Relaxed crystal structures

CoHf2Se6 (R-3m), relaxed in r2SCAN+rVV10:
{"group": "R-3m", "cell": {"a": 3.621, "c": 53.119}, "sites": [["Co", "3a", 0, 0, 0], ["Hf", "6c", 0, 0, 0.1056], ["Se", "6c", 0, 0, 0.1964], ["Se", "6c", 0, 0, 0.2593], ["Se", "6c", 0, 0, 0.3545]]}

CoHf2Se6 (P-3m1), relaxed in r2SCAN+rVV10:
{"group": "P-3m1", "cell": {"a": 3.679, "c": 17.342}, "sites": [["Co", "1a", 0, 0, 0], ["Hf", "2c", 0, 0, 0.3203], ["Se", "2d", "1/3", "2/3", 0.0635], ["Se", "2d", "2/3", "1/3", 0.2284], ["Se", "2d", "1/3", "2/3", 0.4117]]}

CoHf2Se6 (C2/m), relaxed in r2SCAN+rVV10:
{"group": "C2/m", "cell": {"a": 18.911, "b": 3.709, "c": 5.629, "beta": 89.87}, "sites": [["Co", "2a", 0, 0, 0], ["Hf", "4i", 0.6629, 0, 0.4939], ["Se", "4i", 0.1065, 0, 0.229], ["Se", "4i", 0.5427, 0, 0.761], ["Se", "4i", 0.2184, 0, 0.765]]}

CoHf2Se6 (P-31m), relaxed in r2SCAN+rVV10:
{"group": "P-31m", "cell": {"a": 6.226, "c": 6.219}, "sites": [["Co", "1a", 0, 0, 0], ["Hf", "2c", "1/3", "2/3", 0], ["Se", "6k", 0.3102, 0, 0.2463]]}

CoHf2Se6 (C2/m), relaxed in r2SCAN+rVV10:
{"group": "C2/m", "cell": {"a": 125.864, "b": 3.704, "c": 6.004, "beta": 85.36}, "sites": [["Co", "2a", 0, 0, 0], ["Co", "4i", 0.5191, 0, 0.4691], ["Co", "4i", 0.0372, 0, 0.924], ["Co", "4i", 0.5564, 0, 0.4347], ["Hf", "4i", 0.0807, 0, 0.2787], ["Hf", "4i", 0.6066, 0, 0.2318], ["Hf", "4i", 0.1327, 0, 0.1856], ["Hf", "4i", 0.6588, 0, 0.1449], ["Hf", "4i", 0.1848, 0, 0.1036], ["Hf", "4i", 0.7109, 0, 0.0623], ["Hf", "4i", 0.237, 0, 0.0208], ["Se", "4i", 0.0079, 0, 0.3631], ["Se", "4i", 0.5111, 0, 0.8549], ["Se", "4i", 0.5268, 0, 0.0766], ["Se", "4i", 0.0303, 0, 0.5732], ["Se", "4i", 0.0464, 0, 0.2964], ["Se", "4i", 0.5482, 0, 0.8036], ["Se", "4i", 0.5694, 0, 0.094], ["Se", "4i", 0.0655, 0, 0.6028], ["Se", "4i", 0.5898, 0, 0.524], ["Se", "4i", 0.0978, 0, 0.9875], ["Se", "4i", 0.1155, 0, 0.4742], ["Se", "4i", 0.624, 0, 0.9421], ["Se", "4i", 0.6415, 0, 0.4311], ["Se", "4i", 0.1501, 0, 0.8994], ["Se", "4i", 0.1675, 0, 0.39], ["Se", "4i", 0.6762, 0, 0.8583], ["Se", "4i", 0.6936, 0, 0.3488], ["Se", "4i", 0.2022, 0, 0.817], ["Se", "4i", 0.2196, 0, 0.3074], ["Se", "4i", 0.7283, 0, 0.7756], ["Se", "4i", 0.7457, 0, 0.2659]]}

CoHf2Se6 (P-3m1), relaxed in r2SCAN+rVV10:
{"group": "P-3m1", "cell": {"a": 3.69, "c": 35.08}, "sites": [["Co", "2d", "1/3", "2/3", 0.064], ["Hf", "2c", 0, 0, 0.2326], ["Hf", "2c", 0, 0, 0.4109], ["Se", "2c", 0, 0, 0.0355], ["Se", "2d", "2/3", "1/3", 0.0993], ["Se", "2d", "1/3", "2/3", 0.1874], ["Se", "2d", "2/3", "1/3", 0.2778], ["Se", "2d", "1/3", "2/3", 0.3657], ["Se", "2d", "2/3", "1/3", 0.4561]]}

CoSe2 (R-3m), relaxed in r2SCAN+rVV10:
{"group": "R-3m", "cell": {"a": 3.557, "c": 15.695}, "sites": [["Co", "3a", 0, 0, 0], ["Se", "6c", 0, 0, 0.4075]]}

CoHf2Se6 (P-3m1), relaxed in r2SCAN+rVV10:
{"group": "P-3m1", "cell": {"a": 3.707, "c": 69.399}, "sites": [["Co", "2d", "1/3", "2/3", 0.0343], ["Co", "2c", 0, 0, 0.1025], ["Hf", "2c", 0, 0, 0.1854], ["Hf", "2c", 0, 0, 0.2752], ["Hf", "2c", 0, 0, 0.3652], ["Hf", "2c", 0, 0, 0.455], ["Se", "2c", 0, 0, 0.0183], ["Se", "2d", "2/3", "1/3", 0.0509], ["Se", "2d", "2/3", "1/3", 0.0879], ["Se", "2d", "1/3", "2/3", 0.1199], ["Se", "2d", "2/3", "1/3", 0.1626], ["Se", "2d", "1/3", "2/3", 0.2081], ["Se", "2d", "2/3", "1/3", 0.2525], ["Se", "2d", "1/3", "2/3", 0.298], ["Se", "2d", "2/3", "1/3", 0.3424], ["Se", "2d", "1/3", "2/3", 0.3879], ["Se", "2d", "2/3", "1/3", 0.4323], ["Se", "2d", "1/3", "2/3", 0.4778]]}

CoHf2Se6 (P-3m1), relaxed in optB86b-vdW:
{"group": "P-3m1", "cell": {"a": 3.672, "c": 34.753}, "sites": [["Co", "2d", "1/3", "2/3", 0.0693], ["Hf", "2c", 0, 0, 0.233], ["Hf", "2c", 0, 0, 0.4108], ["Se", "2c", 0, 0, 0.0383], ["Se", "2d", "2/3", "1/3", 0.1036], ["Se", "2d", "1/3", "2/3", 0.1866], ["Se", "2d", "2/3", "1/3", 0.2793], ["Se", "2d", "1/3", "2/3", 0.3645], ["Se", "2d", "2/3", "1/3", 0.4571]]}
